Relaxed point defects in BaSc2Se4 (Pnma)

Each is one defect in a periodic cell, named by the atoms that it adds and removes. Nearby atoms may have rearranged, and its site needn't be the most stable one. Unless it was free, the lattice is the bulk crystal's, which may come from another functional.

One Se vacancy (Ba12Sc24Se47, charge +2), relaxed in r2SCAN:
83
Lattice="0 -12.0268 0 -12.4746 0 0 0 0 -14.5478" pbc="T T T"
Se -4.74 -11.026 -14.235
Se -4.733 -7.013 -14.233
Se -4.734 -3.01 -14.234
Se -1.032 -11.024 -13.482
Se -1.027 -7.019 -13.41
Se -1.025 -3.001 -13.409
Sc -7.194 -11.024 -13.136
Sc -7.19 -7.004 -13.131
Sc -7.192 -3.017 -13.13
Sc -11.719 -9.032 -13.004
Sc -11.709 -5.01 -12.958
Sc -11.718 -0.985 -13.007
Se -9.916 -11.025 -12.389
Se -9.918 -7.022 -12.384
Se -9.918 -3 -12.385
Ba -3.269 -9.014 -12.142
Ba -3.266 -5.014 -12.096
Ba -3.268 -1.012 -12.142
Se -6.562 -9.009 -11.415
Se -6.552 -5.01 -11.399
Se -6.562 -1.01 -11.415
Se -0.281 -9.086 -10.374
Se -0.314 -5.009 -10.394
Se -0.281 -0.935 -10.375
Ba -9.46 -8.99 -9.805
Ba -9.46 -1.035 -9.804
Ba -9.49 -5.011 -9.729
Se -3.796 -11.024 -9.506
Se -3.674 -7.04 -9.423
Se -3.674 -2.985 -9.422
Sc -5.547 -8.97 -8.853
Sc -5.47 -5.012 -8.851
Sc -5.547 -1.051 -8.854
Sc -1.299 -11.024 -8.845
Sc -0.962 -7.02 -8.707
Sc -0.964 -2.995 -8.707
Se -7.286 -6.999 -8.36
Se -7.285 -3.023 -8.359
Se -7.373 -11.025 -8.347
Se -10.959 -7.059 -7.595
Se -10.96 -2.964 -7.594
Se -1.33 -9.12 -6.944
Se -1.467 -5.01 -6.945
Se -1.331 -0.902 -6.942
Se -5.213 -9.033 -6.216
Se -5.205 -5.012 -6.198
Se -5.214 -0.99 -6.217
Sc -11.459 -5.013 -5.888
Sc -6.992 -11.024 -5.701
Sc -6.987 -7.003 -5.701
Sc -6.986 -3.018 -5.701
Sc -11.495 -8.81 -5.618
Sc -11.495 -1.216 -5.617
Se -8.831 -9.029 -5.132
Se -8.783 -5.011 -5.093
Se -8.831 -0.993 -5.132
Ba -2.988 -7.029 -4.856
Ba -2.99 -2.993 -4.856
Ba -2.983 -11.025 -4.821
Se -12.07 -11.025 -4.21
Se -12.171 -6.911 -4.072
Se -12.173 -3.115 -4.073
Se -5.924 -11.026 -3.163
Se -5.917 -7.023 -3.167
Se -5.918 -3.004 -3.165
Ba -9.21 -11.023 -2.424
Ba -9.208 -7.001 -2.405
Ba -9.208 -3.019 -2.405
Se -2.541 -9.024 -2.194
Se -2.568 -5.012 -2.19
Se -2.542 -1 -2.195
Sc -0.75 -11.028 -1.579
Sc -5.264 -9.021 -1.452
Sc -0.807 -7.008 -1.499
Sc -5.267 -5.014 -1.45
Sc -0.808 -3.02 -1.498
Sc -5.265 -1.003 -1.452
Se -11.462 -9.01 -1.103
Se -11.471 -5.013 -1.053
Se -11.462 -1.017 -1.105
Se -7.72 -9.018 -0.337
Se -7.726 -5.011 -0.339
Se -7.72 -1.003 -0.337

One Ba vacancy (Ba11Sc24Se48, charge -2), relaxed in r2SCAN:
83
Lattice="0 -12.0268 0 -12.4746 0 0 0 0 -14.5478" pbc="T T T"
Se -4.765 -11.028 -14.193
Se -4.755 -7.009 -14.203
Se -4.756 -3.018 -14.204
Se -1.028 -11.023 -13.502
Se -1.025 -7.004 -13.454
Se -1.027 -3.019 -13.452
Sc -7.227 -11.025 -13.118
Sc -7.217 -7.015 -13.126
Sc -7.216 -3.009 -13.124
Sc -11.733 -9.026 -12.983
Sc -11.723 -5.008 -12.964
Sc -11.736 -0.991 -12.987
Se -9.93 -11.028 -12.369
Se -9.923 -7.016 -12.37
Se -9.923 -3.004 -12.37
Ba -3.252 -9.025 -12.124
Ba -3.259 -5.014 -12.099
Ba -3.251 -1.005 -12.126
Se -6.576 -9.016 -11.412
Se -6.572 -5.011 -11.408
Se -6.576 -1.005 -11.412
Se -0.327 -9.019 -10.435
Se -0.328 -5.01 -10.41
Se -0.326 -1.003 -10.438
Ba -9.498 -9.019 -9.719
Ba -9.501 -5.013 -9.72
Ba -9.497 -1.005 -9.717
Se -3.698 -11.029 -9.5
Se -3.691 -7.019 -9.469
Se -3.691 -3.005 -9.468
Sc -5.485 -9.034 -8.828
Sc -5.475 -5.013 -8.828
Sc -5.487 -0.997 -8.827
Sc -0.998 -11.027 -8.682
Sc -0.975 -7.034 -8.671
Sc -0.971 -2.985 -8.671
Se -7.279 -11.024 -8.357
Se -7.269 -7.006 -8.373
Se -7.27 -3.019 -8.373
Se -10.974 -11.027 -7.634
Se -10.969 -7.011 -7.613
Se -10.966 -3.015 -7.614
Se -1.488 -9.044 -6.965
Se -1.49 -0.979 -6.964
Se -1.509 -5.01 -6.902
Se -5.199 -9.033 -6.214
Se -5.17 -5.012 -6.18
Se -5.197 -0.992 -6.214
Sc -11.521 -9.045 -5.851
Sc -11.521 -0.982 -5.851
Sc -11.505 -5.012 -5.841
Sc -6.901 -11.025 -5.681
Sc -6.959 -7.038 -5.721
Sc -6.959 -2.978 -5.721
Se -8.775 -9.022 -5.117
Se -8.78 -5.01 -5.103
Se -8.779 -1.002 -5.115
Ba -2.964 -7.202 -4.805
Ba -2.965 -2.821 -4.807
Se -12.121 -11.028 -4.15
Se -12.135 -7.027 -4.129
Se -12.136 -2.999 -4.127
Se -5.919 -11.029 -3.128
Se -5.906 -7.027 -3.141
Se -5.907 -3.004 -3.144
Ba -9.22 -11.023 -2.469
Ba -9.217 -7.024 -2.465
Ba -9.218 -2.996 -2.463
Se -2.544 -5.011 -2.209
Se -2.551 -8.996 -2.07
Se -2.552 -1.034 -2.072
Sc -0.815 -11.031 -1.683
Sc -0.761 -7.032 -1.567
Sc -0.761 -2.996 -1.564
Sc -5.248 -9.048 -1.456
Sc -5.25 -0.983 -1.457
Sc -5.239 -5.015 -1.448
Se -11.446 -9.027 -1.087
Se -11.435 -5.015 -1.073
Se -11.442 -0.999 -1.089
Se -7.727 -5.011 -0.358
Se -7.732 -9.018 -0.34
Se -7.732 -1.006 -0.339

One Sc vacancy (Ba12Sc23Se48, charge -3), relaxed in r2SCAN:
83
Lattice="0 -12.0268 0 -12.4746 0 0 0 0 -14.5478" pbc="T T T"
Se -4.729 -7.022 -14.193
Se -4.73 -3.002 -14.193
Se -4.725 -11.026 -14.134
Se -1.038 -11.022 -13.484
Se -1.033 -7.023 -13.469
Se -1.034 -2.996 -13.468
Sc -7.213 -11.023 -13.118
Sc -7.197 -7.032 -13.13
Sc -7.196 -2.987 -13.129
Sc -11.726 -9.025 -12.987
Sc -11.732 -5.006 -12.967
Sc -11.726 -0.988 -12.987
Se -9.934 -11.024 -12.36
Se -9.933 -7.019 -12.375
Se -9.933 -3 -12.374
Ba -3.263 -9.017 -12.064
Ba -3.263 -5.013 -12.102
Ba -3.263 -1.008 -12.064
Se -6.564 -8.999 -11.431
Se -6.574 -5.01 -11.416
Se -6.564 -1.018 -11.431
Se -0.315 -9.024 -10.424
Se -0.334 -5.008 -10.431
Se -0.315 -0.995 -10.424
Ba -9.453 -9.044 -9.684
Ba -9.488 -5.011 -9.719
Ba -9.451 -0.98 -9.683
Se -3.693 -7.005 -9.478
Se -3.693 -3.018 -9.477
Se -3.659 -11.025 -9.435
Sc -5.524 -9.086 -8.751
Sc -5.487 -5.012 -8.824
Sc -5.523 -0.942 -8.754
Sc -0.957 -11.025 -8.678
Sc -1.005 -7.025 -8.71
Sc -1.003 -2.993 -8.706
Se -7.254 -11.024 -8.393
Se -7.28 -7.007 -8.373
Se -7.279 -3.016 -8.371
Se -10.971 -11.024 -7.594
Se -11.007 -7.001 -7.638
Se -11.005 -3.021 -7.639
Se -1.473 -9.011 -6.937
Se -1.487 -5.009 -6.948
Se -1.474 -1.008 -6.935
Se -5.179 -8.917 -6.195
Se -5.244 -5.01 -6.182
Se -5.181 -1.102 -6.195
Sc -11.435 -8.992 -5.803
Sc -11.465 -5.01 -5.837
Sc -11.434 -1.027 -5.802
Sc -6.995 -7.09 -5.702
Sc -6.997 -2.93 -5.7
Se -8.893 -8.876 -5.083
Se -8.795 -5.012 -5.094
Se -8.895 -1.142 -5.08
Ba -3.136 -11.023 -4.913
Ba -3.011 -7.004 -4.853
Ba -3.011 -3.016 -4.854
Se -12.176 -11.025 -4.145
Se -12.198 -6.979 -4.121
Se -12.199 -3.042 -4.121
Se -5.822 -11.025 -3.065
Se -5.904 -7.017 -3.11
Se -5.902 -3.01 -3.111
Ba -9.083 -11.021 -2.698
Ba -9.228 -7.006 -2.463
Ba -9.228 -3.013 -2.464
Se -2.532 -9.024 -2.189
Se -2.532 -0.999 -2.19
Se -2.552 -5.011 -2.147
Sc -0.729 -11.028 -1.615
Sc -0.748 -7.036 -1.587
Sc -0.749 -2.991 -1.586
Sc -5.25 -9.074 -1.43
Sc -5.263 -5.013 -1.425
Sc -5.25 -0.95 -1.434
Se -11.415 -9.038 -1.096
Se -11.452 -5.012 -1.07
Se -11.415 -0.986 -1.097
Se -7.736 -9.035 -0.357
Se -7.735 -0.985 -0.357
Se -7.731 -5.009 -0.335

One Sc vacancy (Ba12Sc23Se48, charge -2, atomic moments summing to 0.6 μB), loosely relaxed in r2SCAN:
83
Lattice="0 -12.0268 0 -12.4746 0 0 0 0 -14.5478" pbc="T T T"
Se -4.739 -7.031 -14.184
Se -4.742 -2.993 -14.185
Se -4.727 -11.027 -14.133
Se -1.034 -11.023 -13.487
Se -1.029 -7.024 -13.468
Se -1.03 -2.995 -13.468
Sc -7.224 -11.025 -13.137
Sc -7.207 -7.029 -13.121
Sc -7.209 -2.989 -13.12
Sc -11.724 -9.028 -12.991
Sc -11.732 -5.007 -12.971
Sc -11.725 -0.987 -12.992
Se -9.929 -11.025 -12.351
Se -9.929 -7.019 -12.373
Se -9.928 -3.001 -12.373
Ba -3.254 -9.022 -12.072
Ba -3.259 -5.013 -12.116
Ba -3.254 -1.003 -12.07
Se -6.575 -9.038 -11.399
Se -6.575 -5.008 -11.413
Se -6.574 -0.983 -11.399
Se -0.325 -9.021 -10.423
Se -0.337 -5.008 -10.432
Se -0.323 -0.999 -10.425
Ba -9.5 -9.016 -9.692
Ba -9.5 -5.009 -9.723
Ba -9.496 -1.001 -9.691
Se -3.674 -6.984 -9.481
Se -3.676 -3.034 -9.479
Se -3.656 -11.023 -9.428
Sc -5.448 -9.003 -8.76
Sc -5.488 -5.011 -8.829
Sc -5.451 -1.012 -8.758
Sc -0.95 -11.025 -8.681
Sc -0.986 -7.021 -8.701
Sc -0.987 -2.999 -8.703
Se -7.18 -11.016 -8.465
Se -7.279 -7.006 -8.379
Se -7.279 -3.01 -8.374
Se -10.957 -11.025 -7.592
Se -10.997 -6.998 -7.631
Se -10.999 -3.021 -7.63
Se -1.479 -9.014 -6.939
Se -1.499 -5.009 -6.945
Se -1.483 -1.006 -6.936
Se -5.225 -8.947 -6.199
Se -5.248 -5.011 -6.185
Se -5.215 -1.071 -6.199
Sc -11.443 -8.987 -5.801
Sc -11.482 -5.011 -5.84
Sc -11.444 -1.029 -5.801
Sc -7.022 -7.07 -5.698
Sc -7.025 -2.944 -5.696
Se -8.894 -8.883 -5.095
Se -8.806 -5.01 -5.101
Se -8.896 -1.142 -5.089
Ba -3.11 -11.022 -4.894
Ba -3.008 -7.007 -4.846
Ba -3.01 -3.009 -4.847
Se -12.172 -11.024 -4.147
Se -12.197 -6.98 -4.122
Se -12.199 -3.043 -4.123
Se -5.824 -11.029 -3.072
Se -5.906 -7.023 -3.112
Se -5.905 -3.014 -3.109
Ba -9.086 -11.025 -2.696
Ba -9.23 -7.007 -2.463
Ba -9.231 -3.016 -2.461
Se -2.536 -9.022 -2.186
Se -2.536 -1.002 -2.186
Se -2.558 -5.01 -2.143
Sc -0.728 -11.03 -1.616
Sc -0.748 -7.036 -1.584
Sc -0.747 -2.991 -1.583
Sc -5.244 -9.077 -1.431
Sc -5.259 -5.014 -1.421
Sc -5.243 -0.95 -1.432
Se -11.416 -9.04 -1.097
Se -11.451 -5.014 -1.072
Se -11.414 -0.986 -1.098
Se -7.734 -0.994 -0.351
Se -7.734 -9.032 -0.348
Se -7.729 -5.012 -0.322

One interstitial Se atom (Ba12Sc24Se49, charge -2), relaxed in r2SCAN:
85
Lattice="0 -12.0268 0 -12.4746 0 0 0 0 -14.5478" pbc="T T T"
Se -4.763 -10.998 -14.274
Se -4.759 -7.046 -14.274
Se -4.693 -3.009 -14.329
Se -1.019 -11.008 -13.513
Se -1.02 -7.031 -13.511
Se -1.026 -3.006 -13.492
Sc -7.273 -10.967 -13.211
Sc -7.271 -7.068 -13.215
Sc -11.731 -9.018 -13.014
Sc -11.713 -4.995 -12.974
Sc -11.712 -1.014 -12.972
Sc -6.984 -3.005 -12.852
Se -9.978 -11.006 -12.418
Se -9.977 -7.032 -12.422
Se -9.908 -3.007 -12.36
Ba -3.232 -5.095 -12.241
Ba -3.232 -0.926 -12.247
Ba -3.269 -9.021 -12.119
Se -6.562 -9.019 -11.463
Se -6.823 -5.334 -11.404
Se -6.83 -0.68 -11.405
Se -4.998 -3.004 -10.862
Se -0.324 -9.021 -10.442
Se -0.376 -4.981 -10.424
Se -0.375 -1.033 -10.425
Ba -9.454 -9.022 -9.762
Ba -9.548 -5.029 -9.711
Ba -9.548 -0.985 -9.709
Se -3.673 -11.05 -9.503
Se -3.674 -6.997 -9.5
Sc -5.451 -4.873 -8.957
Sc -5.45 -1.141 -8.96
Sc -5.499 -9.022 -8.891
Sc -0.988 -11.025 -8.736
Sc -0.988 -7.018 -8.735
Sc -0.976 -3.008 -8.594
Se -7.257 -11.023 -8.381
Se -7.257 -7.021 -8.382
Se -7.373 -3.008 -8.324
Se -3.536 -3.009 -8.303
Se -10.966 -10.998 -7.631
Se -10.966 -7.045 -7.632
Se -10.962 -3.009 -7.57
Se -1.488 -9.022 -6.955
Se -1.384 -5.118 -6.87
Se -1.384 -0.898 -6.871
Se -5.199 -9.021 -6.231
Se -5.266 -5.06 -6.191
Se -5.266 -0.956 -6.193
Sc -11.484 -9.021 -5.86
Sc -7.002 -11.012 -5.752
Sc -7.003 -7.031 -5.752
Sc -11.442 -5.031 -5.818
Sc -11.441 -0.985 -5.818
Sc -6.977 -3.008 -5.714
Se -8.803 -9.021 -5.077
Se -8.777 -5.018 -5.076
Se -8.777 -0.996 -5.075
Ba -2.994 -3.008 -4.962
Ba -3.002 -11.024 -4.857
Ba -3.001 -7.019 -4.857
Se -12.129 -11.012 -4.131
Se -12.128 -7.033 -4.131
Se -12.128 -3.008 -4.129
Se -5.916 -11.018 -3.182
Se -5.917 -7.028 -3.18
Se -5.91 -3.01 -3.184
Ba -9.214 -11.053 -2.455
Ba -9.215 -6.985 -2.456
Ba -9.191 -3.005 -2.409
Se -2.543 -9.022 -2.215
Se -2.544 -5.014 -2.22
Se -2.545 -1.003 -2.217
Sc -0.744 -11.036 -1.61
Sc -0.744 -7.016 -1.609
Sc -0.757 -3.012 -1.613
Sc -5.261 -9.022 -1.498
Sc -5.299 -5.015 -1.476
Sc -5.3 -1.003 -1.476
Se -11.438 -9.023 -1.119
Se -11.445 -5.009 -1.089
Se -11.444 -1.01 -1.088
Se -7.762 -9.021 -0.456
Se -7.711 -4.978 -0.331
Se -7.708 -1.035 -0.329

One interstitial Se atom (Ba12Sc24Se49, charge -1, atomic moments summing to 0.6 μB), loosely relaxed in r2SCAN:
85
Lattice="0 -12.0268 0 -12.4746 0 0 0 0 -14.5478" pbc="T T T"
Se -4.787 -10.993 -14.278
Se -4.785 -7.05 -14.277
Se -4.757 -3.009 -14.289
Se -1.022 -10.999 -13.507
Se -1.022 -7.039 -13.506
Se -1.04 -3.007 -13.493
Sc -7.273 -10.987 -13.184
Sc -7.272 -7.051 -13.185
Sc -7.166 -3.007 -13.058
Sc -11.725 -9.018 -13.007
Sc -11.731 -5.005 -12.986
Sc -11.73 -1.003 -12.985
Se -9.968 -11.013 -12.405
Se -9.968 -7.026 -12.406
Se -9.939 -3.007 -12.39
Ba -3.244 -5.108 -12.287
Ba -3.245 -0.913 -12.293
Ba -3.272 -9.022 -12.121
Se -6.573 -9.019 -11.455
Se -6.756 -5.176 -11.457
Se -6.76 -0.836 -11.456
Se -4.7 -3.005 -10.612
Se -0.326 -9.02 -10.442
Se -0.37 -4.977 -10.427
Se -0.368 -1.038 -10.429
Ba -9.467 -9.021 -9.743
Ba -9.519 -5.026 -9.729
Ba -9.519 -0.99 -9.728
Se -3.677 -11.054 -9.506
Se -3.678 -6.991 -9.504
Sc -5.489 -9.021 -8.886
Sc -5.45 -4.924 -8.89
Sc -5.449 -1.089 -8.892
Sc -0.978 -11.028 -8.734
Sc -0.98 -7.014 -8.732
Sc -0.887 -3.007 -8.613
Se -7.251 -11.032 -8.394
Se -7.251 -7.01 -8.395
Se -7.338 -3.008 -8.324
Se -3.515 -3.01 -8.303
Se -10.969 -11.009 -7.633
Se -10.969 -7.034 -7.635
Se -10.929 -3.009 -7.568
Se -1.493 -9.022 -6.962
Se -1.392 -5.09 -6.874
Se -1.393 -0.925 -6.876
Se -5.204 -9.022 -6.232
Se -5.257 -5.057 -6.163
Se -5.256 -0.959 -6.165
Sc -11.494 -9.021 -5.865
Sc -7.006 -11.013 -5.75
Sc -7.006 -7.031 -5.752
Sc -11.447 -5.036 -5.815
Sc -11.447 -0.98 -5.815
Sc -6.982 -3.008 -5.709
Se -8.806 -9.021 -5.108
Se -8.778 -5.019 -5.085
Se -8.778 -0.995 -5.083
Ba -2.996 -11.021 -4.855
Ba -2.995 -7.023 -4.856
Ba -2.986 -3.007 -4.89
Se -12.14 -11.009 -4.133
Se -12.139 -7.036 -4.134
Se -12.137 -3.009 -4.129
Se -5.926 -11.02 -3.186
Se -5.926 -7.025 -3.185
Se -5.917 -3.01 -3.177
Ba -9.225 -11.03 -2.472
Ba -9.225 -7.009 -2.473
Ba -9.216 -3.005 -2.446
Se -2.557 -9.022 -2.205
Se -2.557 -5.017 -2.196
Se -2.558 -1.001 -2.194
Sc -0.752 -11.027 -1.606
Sc -0.752 -7.025 -1.605
Sc -0.756 -3.012 -1.6
Sc -5.286 -9.021 -1.503
Sc -5.3 -5.018 -1.484
Sc -5.299 -1 -1.485
Se -11.443 -9.023 -1.113
Se -11.452 -5.015 -1.096
Se -11.451 -1.004 -1.095
Se -7.77 -9.02 -0.42
Se -7.743 -4.997 -0.368
Se -7.741 -1.016 -0.367

One interstitial Ba atom (Ba13Sc24Se48, charge +2), loosely relaxed in r2SCAN:
85
Lattice="0 -12.0268 0 -12.4746 0 0 0 0 -14.5478" pbc="T T T"
Ba -9.76 -2.982 -14.269
Se -4.421 -2.986 -14.336
Se -4.734 -11.002 -14.226
Se -4.73 -6.997 -14.223
Se -1.096 -10.935 -13.469
Se -1.099 -7.057 -13.469
Se -0.995 -2.984 -13.467
Sc -7.187 -10.983 -13.119
Sc -7.184 -7.012 -13.119
Sc -6.618 -2.985 -13.147
Sc -11.723 -8.992 -12.946
Sc -11.938 -5.149 -12.727
Sc -11.938 -0.817 -12.726
Se -9.94 -11.051 -12.367
Se -9.935 -6.942 -12.365
Ba -3.305 -8.997 -12.071
Ba -3.255 -5.032 -12.059
Ba -3.258 -0.945 -12.059
Se -10.49 -2.987 -11.562
Se -6.592 -8.996 -11.414
Se -6.538 -4.986 -11.425
Se -6.543 -0.983 -11.428
Se -0.344 -9 -10.398
Se -0.472 -5.071 -10.307
Se -0.474 -0.896 -10.313
Ba -9.514 -8.998 -9.704
Ba -9.479 -5.059 -9.536
Se -3.692 -2.988 -9.453
Ba -9.485 -0.915 -9.535
Se -3.706 -10.978 -9.427
Se -3.704 -7.017 -9.428
Sc -5.483 -8.994 -8.826
Sc -5.455 -5.01 -8.843
Sc -5.455 -0.96 -8.846
Sc -1.034 -2.981 -8.655
Sc -1.033 -10.943 -8.648
Sc -1.032 -7.057 -8.647
Se -7.243 -10.98 -8.372
Se -7.247 -7.016 -8.37
Se -7.229 -2.985 -8.415
Se -11.03 -10.958 -7.567
Se -11.027 -7.035 -7.572
Se -11.04 -2.988 -7.583
Se -1.508 -9.001 -6.862
Se -1.522 -4.999 -6.909
Se -1.524 -0.966 -6.906
Se -5.193 -8.998 -6.186
Se -5.189 -5.007 -6.209
Se -5.19 -0.961 -6.212
Sc -11.491 -8.993 -5.78
Sc -11.547 -5.011 -5.848
Sc -6.9 -2.984 -5.819
Sc -11.549 -0.962 -5.849
Sc -6.978 -10.974 -5.73
Sc -6.977 -7.022 -5.731
Se -8.773 -5.023 -5.256
Se -8.775 -0.944 -5.259
Se -8.775 -8.995 -5.073
Ba -2.972 -2.982 -4.858
Ba -2.988 -11.006 -4.821
Ba -2.984 -6.99 -4.822
Se -12.135 -11.008 -4.097
Se -12.134 -6.986 -4.09
Se -12.147 -2.987 -4.118
Se -5.909 -10.99 -3.158
Se -5.908 -7.007 -3.159
Se -5.849 -2.987 -3.196
Ba -9.131 -2.978 -2.944
Ba -9.199 -11.019 -2.451
Ba -9.198 -6.973 -2.447
Se -2.562 -9 -2.175
Se -2.501 -5.004 -2.218
Se -2.498 -0.967 -2.223
Sc -0.754 -10.945 -1.596
Sc -0.754 -7.06 -1.592
Sc -0.77 -2.986 -1.588
Sc -5.134 -5.037 -1.54
Sc -5.129 -0.933 -1.547
Sc -5.264 -8.997 -1.418
Se -11.419 -9.001 -1.058
Se -11.486 -5.064 -1.055
Se -11.485 -0.907 -1.055
Se -7.553 -4.935 -0.377
Se -7.545 -1.03 -0.382
Se -7.745 -8.997 -0.34

One interstitial Sc atom (Ba12Sc25Se48, charge +3), relaxed in r2SCAN:
85
Lattice="0 -12.0268 0 -12.4746 0 0 0 0 -14.5478" pbc="T T T"
Se -4.846 -11.061 -14.227
Se -4.845 -6.982 -14.229
Se -4.662 -3.008 -14.238
Se -1.081 -11 -13.501
Se -1.083 -7.038 -13.501
Se -1.028 -3.006 -13.418
Sc -7.281 -10.992 -13.086
Sc -7.281 -7.047 -13.087
Sc -11.737 -9.018 -12.951
Sc -6.924 -3.006 -12.969
Sc -11.887 -5.146 -12.811
Sc -11.882 -0.864 -12.81
Se -9.969 -11.034 -12.339
Se -9.97 -7.003 -12.34
Ba -3.328 -9.022 -12.13
Ba -3.278 -5.028 -12.088
Se -9.972 -3.006 -12.131
Ba -3.277 -0.989 -12.088
Se -6.618 -9.019 -11.418
Se -6.574 -5.069 -11.389
Se -6.576 -0.942 -11.389
Se -0.371 -9.019 -10.43
Se -0.356 -5.027 -10.365
Se -0.355 -0.986 -10.365
Ba -9.525 -9.02 -9.678
Ba -9.493 -5.059 -9.575
Ba -9.493 -0.955 -9.572
Se -3.693 -11.008 -9.469
Se -3.692 -7.034 -9.469
Se -3.699 -3.007 -9.474
Sc -5.476 -9.018 -8.831
Sc -5.449 -5.041 -8.84
Sc -5.45 -0.971 -8.84
Sc -1.02 -10.98 -8.681
Sc -1.018 -7.059 -8.68
Sc -1.042 -3.007 -8.678
Se -7.248 -11 -8.37
Se -7.249 -7.038 -8.369
Se -7.231 -3.007 -8.443
Se -11.036 -10.992 -7.574
Se -11.035 -7.048 -7.575
Se -11.045 -3.008 -7.606
Se -1.513 -9.02 -6.886
Se -1.541 -5.024 -6.936
Se -1.542 -0.988 -6.938
Se -5.195 -9.02 -6.184
Se -5.196 -5.027 -6.203
Se -5.197 -0.988 -6.203
Sc -11.57 -5.02 -5.865
Sc -6.916 -3.008 -5.86
Sc -11.571 -0.994 -5.867
Sc -11.517 -9.02 -5.789
Sc -6.984 -10.992 -5.73
Sc -6.985 -7.047 -5.729
Se -8.79 -5.056 -5.305
Se -8.791 -0.954 -5.314
Se -8.798 -9.02 -5.084
Ba -3 -11.025 -4.817
Ba -2.999 -7.014 -4.816
Ba -2.986 -3.007 -4.838
Se -12.153 -11.06 -4.078
Se -12.154 -6.982 -4.077
Se -12.197 -3.007 -4.12
Se -5.896 -3.008 -3.193
Se -5.944 -11.049 -3.135
Se -5.944 -6.995 -3.133
Ba -9.16 -2.998 -3.056
Ba -9.217 -11.045 -2.471
Ba -9.216 -6.987 -2.471
Se -2.574 -9.022 -2.132
Se -2.54 -5.031 -2.147
Se -2.54 -0.985 -2.147
Sc -0.777 -10.963 -1.602
Sc -0.777 -7.087 -1.6
Sc -5.238 -4.997 -1.482
Sc -0.824 -3.01 -1.544
Sc -5.24 -1.018 -1.482
Sc -5.339 -9.021 -1.422
Se -11.437 -9.022 -1.072
Se -11.364 -4.905 -0.997
Se -11.364 -1.111 -0.994
Se -7.802 -9.019 -0.34
Se -7.809 -4.84 -0.318
Se -7.811 -1.174 -0.32
Sc -9.781 -3.011 -0.027

One interstitial Sc atom (Ba12Sc25Se48, charge +2, atomic moments summing to 0.7 μB), relaxed in r2SCAN:
85
Lattice="0 -12.0268 0 -12.4746 0 0 0 0 -14.5478" pbc="T T T"
Se -4.829 -11.052 -14.233
Se -4.827 -6.99 -14.235
Se -4.699 -3.008 -14.248
Se -1.083 -11.003 -13.481
Se -1.084 -7.034 -13.481
Se -1.046 -3.007 -13.431
Sc -7.271 -11.01 -13.103
Sc -7.269 -7.028 -13.102
Sc -11.742 -9.018 -12.955
Sc -7.045 -3.004 -13.013
Sc -11.867 -5.11 -12.822
Sc -11.865 -0.899 -12.822
Se -9.967 -11.036 -12.344
Se -9.966 -7.002 -12.345
Ba -3.324 -9.024 -12.132
Ba -3.296 -5.021 -12.107
Se -10.04 -3.005 -12.087
Ba -3.294 -0.996 -12.106
Se -6.615 -9.019 -11.422
Se -6.583 -5.071 -11.386
Se -6.582 -0.939 -11.386
Se -0.367 -9.02 -10.418
Se -0.371 -5.028 -10.359
Se -0.371 -0.984 -10.359
Ba -9.52 -9.021 -9.685
Ba -9.493 -5.061 -9.585
Ba -9.494 -0.953 -9.583
Se -3.7 -11.011 -9.467
Se -3.7 -7.03 -9.467
Se -3.703 -3.008 -9.469
Sc -5.471 -5.037 -8.856
Sc -5.471 -0.976 -8.857
Sc -5.49 -9.019 -8.844
Sc -1.025 -10.989 -8.68
Sc -1.025 -7.052 -8.68
Sc -1.037 -3.007 -8.675
Se -7.259 -10.999 -8.363
Se -7.259 -7.04 -8.363
Se -7.248 -3.007 -8.434
Se -11.034 -10.993 -7.578
Se -11.035 -7.047 -7.577
Se -11.039 -3.008 -7.604
Se -1.514 -9.02 -6.882
Se -1.538 -5.023 -6.923
Se -1.538 -0.99 -6.924
Se -5.186 -9.021 -6.192
Se -5.193 -5.028 -6.209
Se -5.194 -0.987 -6.211
Sc -11.562 -5.024 -5.862
Sc -6.913 -3.008 -5.85
Sc -11.563 -0.99 -5.864
Sc -11.516 -9.02 -5.79
Sc -6.973 -10.991 -5.726
Sc -6.973 -7.049 -5.726
Se -8.785 -5.057 -5.288
Se -8.785 -0.954 -5.295
Se -8.794 -9.018 -5.084
Ba -2.999 -11.029 -4.804
Ba -2.997 -7.011 -4.804
Ba -2.99 -3.006 -4.829
Se -12.153 -11.054 -4.081
Se -12.153 -6.989 -4.08
Se -12.192 -3.007 -4.129
Se -5.904 -3.008 -3.199
Se -5.935 -11.043 -3.144
Se -5.934 -7.002 -3.143
Ba -9.171 -2.999 -3.035
Ba -9.219 -11.039 -2.465
Ba -9.219 -6.995 -2.464
Se -2.556 -9.022 -2.126
Se -2.536 -5.02 -2.145
Se -2.537 -0.996 -2.144
Sc -0.761 -10.994 -1.575
Sc -0.761 -7.056 -1.572
Sc -5.244 -4.991 -1.475
Sc -0.776 -3.011 -1.535
Sc -5.244 -1.025 -1.474
Sc -5.322 -9.022 -1.429
Se -11.439 -9.022 -1.066
Se -11.361 -4.925 -0.99
Se -11.36 -1.091 -0.988
Se -7.789 -4.896 -0.362
Se -7.789 -1.117 -0.358
Se -7.786 -9.019 -0.347
Sc -9.701 -3.009 -0.014
